Relaxed surfaces of C32Rb2Cs4Te9 (Pmm2)

Miller indices refer to the conventional cell with roughly a = 11.7 Å, b = 17.0 Å, c = 4.9 Å. A slab's termination, or an adsorbate's site, needn't be the most stable one. Unless it was free, the lattice is the bulk crystal's, which may come from another functional.

A (100) slab (32 C, 4 Cs, 2 Rb and 9 Te atoms), relaxed in r2SCAN+rVV10 with the first 6 atoms held:
47
Lattice="4.9111 0 0 0 17.0411 0 0 0 24.7524" pbc="T T F"
Te 2.885 2.69 12.943
Te 2.902 8.521 12.931
Te 2.885 14.351 12.943
Cs 0.445 5.613 13.143
Cs 0.445 11.429 13.143
Rb 0.403 0 13.229
Cs 0.45 5.614 8.28
Cs 0.45 11.427 8.28
Rb 0.462 0 8.374
Te 2.911 2.702 8.466
Te 2.905 8.521 8.475
Te 2.911 14.339 8.466
Te 4.529 2.703 10.721
Te 1.253 8.521 10.707
Te 4.529 14.338 10.721
C 1.232 0.71 16.564
C 3.687 0.709 16.563
C 0.003 1.421 16.567
C 2.459 1.422 16.567
C 0.003 2.84 16.583
C 2.459 2.839 16.583
C 1.231 3.55 16.591
C 3.686 3.55 16.593
C 1.23 4.969 16.607
C 3.685 4.969 16.606
C 0.002 5.681 16.616
C 2.458 5.682 16.607
C 0.002 7.101 16.615
C 2.457 7.1 16.613
C 1.23 7.811 16.614
C 3.684 7.812 16.612
C 1.23 9.23 16.614
C 3.684 9.23 16.612
C 0.002 9.94 16.615
C 2.457 9.941 16.613
C 0.002 11.36 16.616
C 2.458 11.36 16.607
C 1.23 12.072 16.607
C 3.685 12.072 16.606
C 1.231 13.491 16.591
C 3.686 13.491 16.593
C 0.003 14.201 16.583
C 2.459 14.202 16.583
C 0.003 15.62 16.567
C 2.459 15.62 16.567
C 1.232 16.331 16.564
C 3.687 16.332 16.563

A (041) slab (128 C, 16 Cs, 8 Rb and 36 Te atoms), relaxed in r2SCAN+rVV10 with the first 71 atoms held:
188
Lattice="11.706 0 0 0 26.0059 0 0 0 29.2526" pbc="T T F"
C 0 3.348 12.342
C 0 9.846 12.342
C 0 16.349 12.341
C 0 22.853 12.341
Rb 3.334 10.862 12.403
Rb 8.372 10.862 12.403
C 0 1.954 12.608
C 0 8.453 12.61
C 0 14.956 12.611
C 0 21.461 12.609
Te 3.62 14.46 12.842
Te 8.086 14.46 12.842
Te 5.853 23.224 12.958
C 0 5.67 13.145
Te 5.853 6.004 13.077
C 0 12.173 13.148
C 0 18.675 13.145
C 0 25.175 13.143
C 0 4.279 13.416
C 0 10.779 13.417
C 0 17.28 13.414
C 0 23.783 13.413
Cs 3.42 18.218 13.451
Cs 8.286 18.218 13.451
Te 5.853 13.218 13.899
C 0 21 13.95
C 0 1.494 13.951
C 0 7.993 13.952
C 0 14.494 13.951
Te 3.631 21.977 14.04
Te 8.075 21.977 14.04
C 0 0.101 14.218
C 0 6.6 14.218
C 0 13.103 14.219
C 0 19.607 14.219
Cs 3.42 25.739 14.626
Cs 8.286 25.739 14.626
C 0 3.815 14.756
C 0 10.317 14.758
C 0 16.82 14.756
C 0 23.321 14.753
C 0 2.423 15.024
C 0 8.923 15.024
C 0 15.425 15.021
C 0 21.929 15.021
Te 3.62 3.515 15.215
Te 8.086 3.515 15.215
C 0 6.136 15.56
Rb 3.334 7.152 15.621
Rb 8.372 7.152 15.621
C 0 12.639 15.559
C 0 19.143 15.559
C 0 25.644 15.561
C 0 4.743 15.828
C 0 11.246 15.829
C 0 17.751 15.827
C 0 24.25 15.826
Te 3.62 10.75 16.06
Te 8.086 10.75 16.06
Te 5.853 19.515 16.176
Te 5.853 2.294 16.295
C 0 1.96 16.363
C 0 8.463 16.366
C 0 14.965 16.363
C 0 21.465 16.362
C 0 0.569 16.634
C 0 7.069 16.635
C 0 13.57 16.632
C 0 20.073 16.631
Cs 3.42 14.509 16.669
Cs 8.286 14.509 16.669
Cs 2.818 7.944 7.759
C 0.192 4.668 8.452
C 0.172 11.164 8.463
C 0.02 17.662 8.466
C 11.698 24.165 8.455
C 0.132 3.451 8.679
C 0.191 9.943 8.681
Rb 2.91 14.817 8.69
C 0.033 16.437 8.67
C 11.683 22.942 8.668
Te 8.332 10.693 8.807
Te 3.963 11.336 8.912
Rb 8.814 14.436 8.867
C 0.036 0.608 9.085
C 0.209 7.116 9.075
C 0.113 13.618 9.063
C 11.698 20.117 9.071
C 0.005 18.758 9.349
C 0.009 25.257 9.342
C 0.146 5.758 9.355
C 0.12 12.259 9.353
Te 5.87 0.461 9.692
Te 6.004 9.749 9.738
Te 8.091 17.927 9.671
Te 3.733 18.14 9.739
C 0.059 2.858 9.942
C 0.112 9.356 9.949
C 11.688 22.366 9.945
C 0.026 15.862 9.95
Cs 8.409 21.77 10.002
Cs 3.255 21.905 10.001
C 0.029 1.47 10.185
C 0.104 7.967 10.189
C 0.051 14.467 10.189
C 11.696 20.971 10.186
C 0.056 5.224 10.72
C 0.061 11.721 10.722
Te 5.871 16.737 10.713
C 0.002 18.223 10.719
C 0.001 24.728 10.715
Te 8.091 25.503 10.912
Te 3.624 25.567 10.914
C 0.032 3.827 10.994
C 0.05 10.323 10.996
C 0.007 16.827 10.997
C 11.7 23.331 10.995
Cs 8.397 3.408 11.223
Cs 3.34 3.38 11.283
C 0.005 1.023 11.538
C 0.028 7.523 11.541
C 0.021 14.025 11.543
C 11.703 20.528 11.541
C 0.021 6.136 11.804
C 0.022 12.636 11.803
C -0.001 19.138 11.8
C 0.002 25.641 11.798
Te 3.638 7.162 11.91
Te 8.035 7.194 11.936
C -0.001 4.284 17.177
Te 5.828 9.607 17.211
C 0.003 10.787 17.171
C 11.694 17.282 17.173
C 11.698 23.784 17.175
Te 8.088 18.369 17.255
C 0.003 2.892 17.438
C 11.696 9.402 17.431
C 11.696 15.893 17.43
C 11.694 22.394 17.435
Te 3.652 18.219 17.5
C 11.7 0.088 17.983
C 11.685 6.607 17.987
C 0.005 13.09 17.967
C 11.678 19.588 17.976
Cs 8.369 22.168 17.98
Cs 3.283 22.259 18.063
C 11.695 5.206 18.259
C 0.019 11.706 18.251
C 11.674 18.191 18.259
C 11.689 24.693 18.261
Te 8.076 25.962 18.344
Te 3.601 0.072 18.36
C 0.006 2.447 18.797
C 11.663 8.978 18.791
C 11.689 15.412 18.766
C 11.667 21.939 18.792
Rb 3.092 3.729 18.918
C 11.703 1.051 19.038
Rb 8.605 3.509 18.973
C 11.655 7.582 19.037
C 11.698 14.016 19.03
C 11.653 20.547 19.022
Te 8.034 7.114 19.218
Te 3.612 7.623 19.25
C 11.695 4.667 19.633
C 0.03 11.255 19.625
C 11.657 17.693 19.627
C 11.669 24.151 19.633
Te 5.819 25.081 19.564
Te 5.787 14.827 19.659
C 11.678 16.304 19.85
C 0.004 3.305 19.914
C 11.67 9.861 19.886
Te 4.521 17.224 19.898
C 11.646 22.785 19.916
Cs 8.536 10.771 19.991
C 11.691 0.449 20.296
Te 5.704 6.274 20.32
C 11.654 6.991 20.308
C 11.616 19.94 20.278
C 0.002 13.524 20.357
C 11.671 5.769 20.517
C 11.674 25.24 20.527
C 11.605 18.727 20.597
C 0.054 12.206 20.724
Cs 8.403 17.407 20.871
Te 0.012 15.261 21.653
Cs 1.811 9.85 22.15

A (131) slab (128 C, 16 Cs, 8 Rb and 36 Te atoms), relaxed in r2SCAN+rVV10 with the first 65 atoms held:
188
Lattice="12.6945 0 0 5.6999 21.7941 0 0 0 30.5466" pbc="T T F"
Cs 1.082 0.485 13.117
C 11.309 5.158 13.058
C 12.258 8.79 13.061
Rb 4.818 15.112 13.103
C 14.157 16.054 13.063
Te 6.022 18.543 13.114
C 15.108 19.686 13.061
Te 2.226 4.118 13.224
Cs 2.982 7.856 13.201
Te 4.122 11.513 13.302
C 9.883 0.265 13.503
C 11.783 7.528 13.502
C 12.733 11.16 13.502
C 14.633 18.426 13.503
C 10.358 2.636 13.945
C 12.258 9.901 13.947
C 13.207 13.532 13.947
C 15.108 20.796 13.944
C 9.884 1.376 14.387
C 10.834 5.006 14.386
C 12.733 12.27 14.388
C 13.682 15.904 14.391
Te 10.141 17.466 14.466
Te 6.324 3.047 14.568
Rb 9.464 13.897 14.627
Cs 11.269 21.105 14.589
Cs 7.469 6.682 14.673
Te 8.241 10.436 14.653
C 10.358 3.746 14.83
C 11.308 7.38 14.831
C 13.207 14.642 14.832
C 14.158 18.273 14.83
Te 7.45 17.055 14.956
Te 5.55 10.05 15.163
C 10.834 6.118 15.272
C 11.782 9.748 15.275
C 13.682 17.013 15.274
C 14.633 20.647 15.272
C 9.409 1.226 15.715
C 11.308 8.488 15.717
C 12.257 12.118 15.717
C 14.158 19.384 15.715
Te 3.013 1.708 16.247
C 9.884 3.595 16.157
C 11.782 10.857 16.159
C 12.733 14.493 16.16
C 14.633 21.759 16.159
C 9.409 2.335 16.599
C 10.358 5.967 16.602
Rb 15.613 12.289 16.644
C 12.257 13.231 16.604
C 13.208 16.863 16.602
Cs 13.776 5.033 16.742
Te 4.122 15.72 16.655
Cs 17.576 19.456 16.658
Te 13.02 1.295 16.765
Te 14.916 8.69 16.843
C 9.883 4.705 17.043
C 10.833 8.337 17.043
C 12.733 15.603 17.044
C 13.683 19.236 17.044
C 10.358 7.078 17.488
C 11.307 10.708 17.488
C 13.208 17.973 17.485
C 14.158 21.607 17.486
Te 14.544 8.111 7.386
Te 12.899 1.138 8.047
C 13.408 4.299 8.39
C 15.882 15.301 8.474
C 13.578 6.803 8.828
C 15.364 14.213 8.776
C 12.806 3.154 8.868
C 16.808 17.636 8.903
Rb 6.942 18.222 8.853
Cs 3.804 4.943 9.03
C 13.139 5.5 9.155
C 13.952 9.095 9.221
Cs 4.823 11.313 9.241
C 16.019 16.512 9.18
C 17.333 19.974 9.385
C 14.45 11.541 9.529
C 11.783 0.64 9.727
C 13.405 7.897 9.697
C 16.636 18.776 9.739
Te 6.463 14.693 9.934
C 13.918 10.294 9.97
C 14.781 13.915 10.012
C 12.062 3.045 10.072
C 16.998 21.148 10.111
C 12.445 5.427 10.447
C 14.298 12.63 10.415
C 11.555 1.79 10.507
C 15.315 16.332 10.455
Rb 11.613 16.195 10.644
Te 5.86 7.732 10.689
Te 7.714 5.715 10.843
C 11.927 4.188 10.889
C 12.804 7.794 10.942
C 14.765 15.073 10.872
C 15.821 18.691 10.929
Te 11.784 19.835 11.005
Cs 9.34 9.214 11.063
Cs 7.53 1.925 11.175
Te 10.283 12.898 11.236
C 12.317 6.536 11.325
C 13.304 10.172 11.298
C 15.249 17.453 11.331
C 16.248 21.066 11.345
Te 7.579 12.88 11.633
C 13.748 12.542 11.741
C 10.923 1.665 11.773
C 12.773 8.939 11.759
C 15.699 19.82 11.77
Te 9.436 18.979 12.085
C 10.433 0.401 12.198
C 11.345 4.052 12.181
C 13.257 11.288 12.178
C 14.205 14.933 12.186
C 10.859 2.792 12.626
C 11.783 6.41 12.627
C 13.713 13.665 12.616
C 14.662 17.315 12.623
Te 4.934 4.494 12.697
C 8.921 2.178 17.927
C 10.836 9.449 17.921
C 11.765 13.086 17.943
C 13.679 20.354 17.917
Te 8.344 14.867 17.994
Te 4.423 0.304 18.161
Te 6.45 7.784 18.163
Rb 7.667 11.252 18.222
C 8.431 0.917 18.364
Cs 5.581 3.963 18.367
C 9.408 4.551 18.388
C 11.268 11.818 18.373
C 12.229 15.458 18.385
Te 3.784 7.257 18.633
Te 5.683 14.536 18.606
Cs 9.305 18.451 18.625
C 8.915 3.289 18.806
C 9.904 6.896 18.815
C 11.753 14.196 18.833
C 12.685 17.825 18.786
C 10.357 9.297 19.246
C 13.154 20.226 19.223
Te 6.699 21.542 19.209
C 9.414 5.647 19.294
C 12.179 16.58 19.26
C 12.667 18.967 19.609
C 7.891 0.771 19.678
C 9.92 8.021 19.655
C 10.721 11.68 19.691
C 8.38 3.147 20.122
C 10.286 10.398 20.147
Cs 15.561 16.896 20.113
C 13.072 21.324 20.124
Rb 13.246 8.247 20.171
C 11.194 14.088 20.162
Te 17.103 20.53 20.292
C 7.859 1.888 20.539
Te 1.475 4.739 20.522
C 10.65 12.812 20.56
C 11.579 16.448 20.602
C 8.905 5.501 20.665
C 12.09 18.853 20.869
C 8.374 4.228 21.024
C 9.45 7.862 20.954
C 11.03 15.203 21
Cs 11.335 2.391 21.223
C 11.548 17.652 21.353
C 8.974 6.649 21.47
C 9.698 10.23 21.475
Te 5.884 12.108 21.466
C 12.453 21.225 21.455
Rb 5.511 8.54 21.581
Te 3.95 5.169 21.666
C 7.278 1.708 21.827
C 9.341 8.934 21.85
C 9.937 12.651 21.764
C 11.958 19.936 21.753
Cs 3.688 1.471 21.86
Cs 8.09 15.192 21.958
C 9.428 11.467 22.155
C 6.683 0.583 22.32
Te 7.5 3.647 22.83
Te 10.985 18.649 23.19
Te 8.49 7.639 23.342
Te 7.705 11.566 23.453

A (231) slab (128 C, 16 Cs, 8 Rb and 36 Te atoms), relaxed in r2SCAN+rVV10 with the first 71 atoms held:
188
Lattice="15.281 0 0 -5.8107 20.4398 0 0 0 29.7083" pbc="T T F"
Te 4.075 16.023 12.344
Te 13.04 2.51 12.444
C 7.454 0.77 12.501
C 9.032 4.174 12.5
Te 0.919 9.46 12.51
C -3.094 10.986 12.502
C -1.516 14.395 12.505
Te 0.523 2.42 12.58
C 8.243 3.063 12.893
C 9.821 6.472 12.895
C -2.305 13.282 12.895
C -0.726 16.688 12.894
C 9.032 5.359 13.285
C 10.608 8.765 13.288
C -1.516 15.578 13.287
C 0.065 18.986 13.285
C 6.665 0.843 13.677
C 9.82 7.654 13.679
C 11.397 11.058 13.679
C -0.726 17.873 13.678
C 7.454 3.136 14.069
C 10.608 9.947 14.071
C -3.094 13.357 14.072
C 0.065 20.172 14.071
C 6.665 2.025 14.46
C 8.242 5.432 14.463
C 11.397 12.245 14.465
C -2.304 15.651 14.463
Te 4.738 14.527 14.573
Te 7.497 14.437 14.738
Te 1.164 0.933 14.826
Te 1.582 7.991 14.757
C 7.453 4.319 14.854
C 9.031 7.726 14.854
Te 4.34 7.875 14.903
C -3.093 14.541 14.855
Cs 9.219 17.835 14.9
C -1.514 17.948 14.855
Cs 2.905 4.322 14.975
Rb 6.154 11.065 14.957
C 8.242 6.617 15.248
C 9.819 10.022 15.248
C -2.303 16.834 15.245
C -0.725 20.243 15.246
Rb -0.862 10.776 15.394
Cs 2.334 17.485 15.429
Cs 11.301 3.971 15.504
Te 0.919 13.945 15.48
Te 9.884 0.433 15.581
C 5.875 2.096 15.637
Te 13.043 7.383 15.646
C 9.031 8.909 15.638
C 10.608 12.318 15.641
C -1.513 19.132 15.638
Te 12.647 0.342 15.717
C 5.086 0.986 16.03
C 6.664 4.395 16.031
C 9.819 11.205 16.032
C -3.883 14.611 16.03
C 5.876 3.282 16.422
C 7.452 6.687 16.424
C 10.608 13.5 16.424
C -3.092 16.909 16.422
C 6.663 5.577 16.816
C 8.24 8.981 16.816
C -3.882 15.796 16.815
C -2.302 19.205 16.814
C 4.297 1.059 17.205
C 7.451 7.869 17.208
C 9.031 11.28 17.208
C -3.092 18.094 17.207
Te 4.32 18.222 8.734
C -0.123 9.26 8.897
Te 2.88 10.808 8.917
Cs 12.873 0.794 8.959
Te 2.906 3.054 9.069
C 11.336 3.951 9.13
C -1.017 8.408 9.065
Rb 4.507 14.326 9.079
C 10.624 2.976 9.413
Te 0.258 3.651 9.404
C 12.427 6.215 9.448
C -0.083 10.531 9.507
C 0.945 11.483 9.456
Cs 2.216 6.9 9.562
C 1.68 13.828 9.689
C 11.542 5.193 9.756
C -2.105 8.455 9.944
C 0.727 12.809 9.933
C 2.292 16.225 9.961
C 2.805 18.599 10.094
C 12.303 7.381 10.221
C 1.413 15.119 10.19
C 9.266 0.517 10.282
C -1.234 10.745 10.362
C 1.986 17.503 10.443
C 9.824 2.887 10.562
C -2.163 9.697 10.634
C 2.645 19.881 10.679
C -0.437 13.026 10.764
C 10.64 5.221 10.924
C 9.104 1.735 10.97
Te 6.777 10.489 11.147
C -1.335 11.97 11.064
C 0.301 15.339 11.109
C 9.834 4.104 11.313
C 11.414 7.508 11.332
Te 4.134 3.668 11.438
C -0.577 14.272 11.43
C 0.971 17.679 11.433
Te 4.087 9.873 11.479
Rb 9.51 12.731 11.611
Te 10.264 16.243 11.591
C 10.619 6.399 11.713
Cs 6.451 6.757 11.738
C 12.203 9.805 11.726
Cs -2.606 20.341 11.688
C 0.163 16.576 11.79
C 1.7 20.005 11.759
C 8.259 1.867 12.12
C 11.398 8.698 12.106
C -2.271 12.091 12.132
Te 7.635 15.824 12.149
C 0.894 18.899 12.14
Cs -0.883 6.014 12.374
Cs 5.543 19.492 12.388
Rb 2.396 12.804 12.488
Te -0.596 5.772 17.145
C 5.075 3.343 17.581
C 8.246 10.164 17.6
C 9.803 13.577 17.602
C -2.303 20.393 17.594
Te 1.547 12.408 17.688
Te 7.277 19.054 17.831
Te 4.239 11.937 17.858
C 4.264 2.249 17.981
C 5.845 5.668 17.969
C 9.014 12.459 17.995
C 10.572 15.884 17.977
C 5.066 4.547 18.308
Rb 2.66 8.526 18.259
Cs 5.857 15.424 18.292
C 6.628 7.927 18.366
C 9.774 14.776 18.364
C -3.912 18.172 18.376
Cs -0.391 1.822 18.721
Te 1.04 19.473 18.681
C 2.694 0.081 18.763
C 5.785 6.847 18.756
C 7.456 10.222 18.781
Cs -0.102 15.935 18.847
C -4.742 17.073 18.752
Te 3.355 18.098 19.015
C 3.38 2.356 19.142
C 6.663 9.107 19.132
C -3.898 19.399 19.122
Cs 10.212 1.225 19.192
Rb 12.747 8.19 19.184
C 8.206 12.514 19.18
Te 12.427 4.68 19.258
C 4.198 4.655 19.389
C 2.559 1.261 19.532
C 8.928 14.891 19.513
C 7.433 11.385 19.591
C 3.372 3.601 19.801
C 4.865 6.951 19.928
C 8.195 13.747 19.909
C 9.611 17.132 19.888
C 4.032 5.827 20.142
C 8.754 16.092 20.242
C -4.788 19.336 20.192
C 5.866 9.167 20.277
C 9.727 18.411 20.516
C 4.954 8.162 20.652
C 6.603 11.387 20.82
Te 0.377 9.564 20.873
C 7.342 13.642 21.018
Te 3.141 16.308 21.078
C 5.868 10.262 21.155
Te 2.432 4.933 21.304
Cs 3.058 12.566 21.38
C 6.689 12.668 21.427
Te 11.099 3.852 21.656
Cs 6.691 18.144 21.699
Te 12.665 1.703 22.244
Te 4.278 9.21 22.403
Rb -0.927 4.983 22.466
Te 1.562 7.741 22.562

A (131) slab (128 C, 16 Cs, 8 Rb and 36 Te atoms), relaxed in r2SCAN+rVV10 with the first 75 atoms held:
188
Lattice="12.6945 0 0 5.6999 21.7941 0 0 0 30.9849" pbc="T T F"
C 8.458 3.144 13.058
Rb 13.713 9.466 13.1
C 10.357 10.408 13.06
Te 14.916 12.897 13.112
C 11.308 14.039 13.058
Cs 15.676 16.633 13.114
C 13.209 21.306 13.055
Cs 11.876 2.209 13.199
Te 16.82 20.266 13.221
Te 13.016 5.867 13.299
C 7.983 1.881 13.499
C 8.933 5.514 13.5
C 10.833 12.78 13.501
C 11.783 16.413 13.501
C 8.458 4.255 13.944
C 9.407 7.885 13.944
C 11.308 15.15 13.941
C 12.258 18.784 13.942
C 8.933 6.623 14.385
C 9.882 10.257 14.388
C 11.784 17.524 14.385
C 12.733 21.154 14.383
Te 6.341 11.82 14.463
Rb 5.664 8.25 14.625
Cs 7.469 15.459 14.586
Te 8.224 19.194 14.566
Cs 3.669 1.036 14.671
Te 4.441 4.79 14.65
C 7.508 1.734 14.829
C 9.407 8.995 14.829
C 10.358 12.627 14.827
C 12.258 19.894 14.827
Te 3.651 11.409 14.953
Te 1.751 4.404 15.16
C 7.034 0.472 15.269
C 7.982 4.102 15.272
C 9.882 11.366 15.272
C 10.834 15.001 15.27
C 7.508 2.842 15.714
C 8.457 6.472 15.714
C 10.358 13.738 15.713
C 11.309 17.374 15.712
C 7.982 5.21 16.157
C 8.933 8.847 16.158
C 10.834 16.113 16.156
Te 4.913 17.856 16.244
C 11.784 19.743 16.154
C 6.558 0.321 16.599
Rb 11.813 6.643 16.641
C 8.457 7.585 16.601
C 9.408 11.216 16.599
C 11.309 18.482 16.596
Te 13.016 10.074 16.653
Cs 13.776 13.81 16.655
Cs 15.676 21.18 16.74
Te 11.116 3.044 16.84
Te 14.92 17.443 16.762
C 7.033 2.691 17.041
C 8.933 9.957 17.042
C 9.883 13.59 17.042
C 11.783 20.852 17.04
C 6.558 1.431 17.485
C 7.507 5.062 17.485
C 9.408 12.326 17.482
C 10.358 15.961 17.484
C 7.033 3.8 17.926
C 7.982 7.434 17.93
C 9.884 14.701 17.926
C 10.834 18.33 17.924
Te 4.441 8.996 18.004
Cs 5.569 12.636 18.127
Te 6.324 16.371 18.107
Te 2.541 1.967 18.191
Rb 3.764 5.427 18.166
Cs 7.469 20.007 18.212
Rb 12.097 11.611 6.519
Te 14.272 14.516 7.42
Te 12.187 3.218 7.993
Te 14.323 18.068 8.169
Te 15.256 11.689 8.254
C 12.731 9.477 8.738
C 9.97 1.043 9.043
C 12.13 8.435 9.099
C 13.379 11.878 9.223
Te 1.044 1.321 9.335
C 13.332 14.367 9.304
C 15.132 21.753 9.308
C 10.665 3.418 9.434
C 12.681 10.692 9.484
C 9.977 2.255 9.734
Cs 14.208 5.83 9.704
C 13.417 16.853 9.653
Cs 17.615 19.32 9.702
C 11.027 5.832 9.755
C 12.96 13.105 9.806
Te 3.034 9.192 9.905
C 13.065 15.55 10.031
C 13.763 19.143 10.008
C 10.449 4.613 10.165
C 11.265 8.21 10.171
C 10.737 6.952 10.545
C 13.259 17.939 10.515
C 14.342 21.527 10.454
C 11.744 10.617 10.587
Te 5.625 8.904 10.72
C 13.77 20.284 10.82
C 9.163 2.127 10.93
C 11.103 9.398 10.946
C 12.12 13.014 10.977
Cs 5.951 4.926 11.128
Rb 5.194 12.61 11.056
Te 6.255 16.101 11.079
Cs 9.354 18.067 11.136
Te 2.683 2.547 11.154
C 8.569 0.886 11.306
C 12.415 15.422 11.33
C 9.635 4.507 11.36
C 11.571 11.774 11.392
C 9.06 3.27 11.768
C 10.024 6.887 11.784
C 11.916 14.169 11.769
C 12.74 17.814 11.795
C 9.501 5.642 12.202
C 10.423 9.287 12.2
C 12.296 16.54 12.195
C 13.222 20.189 12.163
C 7.994 0.772 12.614
C 9.928 8.025 12.627
C 10.887 11.662 12.636
C 12.729 18.944 12.629
Te 6.786 20.694 12.79
C 7.508 6.167 18.376
C 8.407 9.819 18.358
C 10.346 17.067 18.357
C 11.302 20.706 18.377
Te 14.475 8.767 18.578
Te 12.598 1.641 18.747
C 6.066 1.263 18.807
C 7.947 8.548 18.805
C 8.815 12.212 18.772
C 10.827 19.441 18.8
C 6.539 3.647 19.247
C 8.305 10.962 19.199
C 9.276 14.579 19.211
C 5.571 0.013 19.271
C 8.686 13.353 19.611
C 6.066 2.375 19.667
C 7.017 6.014 19.71
C 9.775 16.93 19.651
Cs 11.663 11.147 20.044
Rb 9.444 2.74 20.125
C 6.53 4.752 20.143
C 7.43 8.407 20.135
C 9.167 15.715 20.052
C 10.286 19.298 20.109
Cs 13.337 17.356 20.247
Te 3.963 15.025 20.439
C 7.662 10.895 20.48
C 9.728 18.049 20.505
C 6.978 7.131 20.592
Te 14.988 20.847 20.576
C 10.731 21.68 20.626
C 7.828 13.285 20.781
Te 14.23 13.698 20.798
C 7.325 9.589 20.944
C 5.565 2.204 20.975
C 10.233 20.39 20.986
C 7.305 12.038 21.231
C 8.324 15.705 21.219
C 7.552 14.527 21.438
C 5.035 1.007 21.478
C 5.999 4.58 21.478
Te 0.711 0.396 21.738
Cs 4.212 11.124 21.717
C 9.036 17.912 21.737
Cs 5.49 18.439 21.71
C 5.54 3.312 21.832
C 6.415 6.943 21.923
C 8.244 16.855 22.079
C 6.794 9.266 22.199
C 5.945 5.694 22.353
Te 10.82 0.218 22.579
C 6.407 8.163 22.623
Te 5.823 14.727 22.642
Te 9.258 19.838 22.752
Rb 12.682 21.518 23.313
Te 4.573 2.64 23.54
Te 5.143 5.422 24.257

A (001) slab (96 C, 12 Cs, 6 Rb and 27 Te atoms), relaxed in r2SCAN+rVV10 with the first 53 atoms held:
141
Lattice="11.706 0 0 0 17.0411 0 0 0 31.1547" pbc="T T F"
Rb 3.334 0 13.101
Rb 8.372 0 13.101
Cs 3.42 5.613 13.142
Cs 8.286 5.613 13.142
Cs 3.42 11.429 13.142
Cs 8.286 11.429 13.142
C 0 0.712 13.829
C 0 3.548 13.827
C 0 4.969 13.827
C 0 7.811 13.825
C 0 9.23 13.825
C 0 12.072 13.827
C 0 13.493 13.827
C 0 16.329 13.829
Te 5.853 8.521 13.949
C 0 1.422 15.057
C 0 2.84 15.056
C 0 5.682 15.054
C 0 7.101 15.052
C 0 9.94 15.052
C 0 11.359 15.054
C 0 14.201 15.056
C 0 15.619 15.057
Te 3.62 2.69 15.582
Te 8.086 2.69 15.582
Te 3.631 8.521 15.6
Te 8.075 8.521 15.6
Te 3.62 14.351 15.582
Te 8.086 14.351 15.582
C 0 0.71 16.283
C 0 3.55 16.283
C 0 4.968 16.281
C 0 7.812 16.279
C 0 9.229 16.279
C 0 12.073 16.281
C 0 13.491 16.283
C 0 16.331 16.283
Te 5.853 2.674 17.213
Te 5.853 14.367 17.213
C 0 1.422 17.51
C 0 2.841 17.51
C 0 5.68 17.508
C 0 7.103 17.508
C 0 9.939 17.508
C 0 11.361 17.508
C 0 14.2 17.51
C 0 15.619 17.51
Rb 3.334 0 18.012
Rb 8.372 0 18.012
Cs 3.42 5.613 18.054
Cs 8.286 5.613 18.054
Cs 3.42 11.429 18.054
Cs 8.286 11.429 18.054
Cs 8.395 5.64 8.432
Cs 8.395 11.401 8.432
C 11.696 0.619 9.008
C 11.648 3.649 9.011
C 11.603 4.893 8.985
C 11.489 7.896 8.993
C 11.489 9.145 8.993
C 11.603 12.148 8.985
C 11.648 13.392 9.011
C 11.696 16.422 9.008
Te 5.734 8.521 9.23
Rb 5.815 0 9.427
C 11.705 1.438 10.136
C 11.688 2.828 10.138
C 11.621 5.698 10.135
C 11.576 7.09 10.134
C 11.576 9.951 10.134
C 11.621 11.343 10.135
C 11.688 14.213 10.138
C 11.705 15.603 10.136
Te 8.074 2.637 10.691
Te 3.667 2.683 10.676
Te 3.667 14.358 10.676
Te 8.074 14.404 10.691
Te 3.517 8.521 10.754
Te 8.003 8.521 10.776
C 0.007 0.709 11.366
C 11.696 3.553 11.368
C 11.674 4.97 11.364
C 11.625 7.813 11.364
C 11.625 9.228 11.364
C 11.674 12.072 11.364
C 11.696 13.488 11.368
C 0.007 16.332 11.366
Te 5.845 2.667 12.34
Te 5.845 14.374 12.34
C 0.005 1.424 12.597
C 0.003 2.839 12.597
C 11.69 5.683 12.596
C 11.681 7.1 12.596
C 11.681 9.941 12.596
C 11.69 11.358 12.596
C 0.003 14.202 12.597
C 0.005 15.617 12.597
C 11.684 0.709 18.74
C 11.704 3.551 18.738
C 0.003 4.967 18.74
C 0.008 7.813 18.739
C 0.008 9.228 18.739
C 0.003 12.074 18.74
C 11.704 13.49 18.738
C 11.684 16.332 18.74
Te 5.864 8.521 18.871
C 11.664 1.421 19.972
C 11.691 2.837 19.969
C 0.011 5.681 19.972
C 0.016 7.099 19.969
C 0.016 9.942 19.969
C 0.011 11.36 19.972
C 11.691 14.204 19.969
C 11.664 15.62 19.972
Te 8.097 2.748 20.462
Te 8.088 8.521 20.537
Te 8.097 14.293 20.462
Te 3.619 2.714 20.585
Te 3.659 8.521 20.559
Te 3.619 14.327 20.585
C 11.625 0.696 21.199
C 11.695 3.561 21.2
C 0.01 4.951 21.202
C 0.025 7.826 21.2
C 0.025 9.216 21.2
C 0.01 12.091 21.202
C 11.695 13.481 21.2
C 11.625 16.345 21.199
Te 5.924 1.909 21.805
Te 5.924 15.132 21.805
Cs 5.894 5.754 21.94
Cs 5.894 11.287 21.94
C 11.658 2.737 22.322
C 0.021 5.767 22.332
C 0.031 7.004 22.323
C 0.031 10.037 22.323
C 0.021 11.274 22.332
C 11.658 14.305 22.322
C 11.641 1.492 22.358
C 11.641 15.549 22.358
Rb 2.665 0 22.85
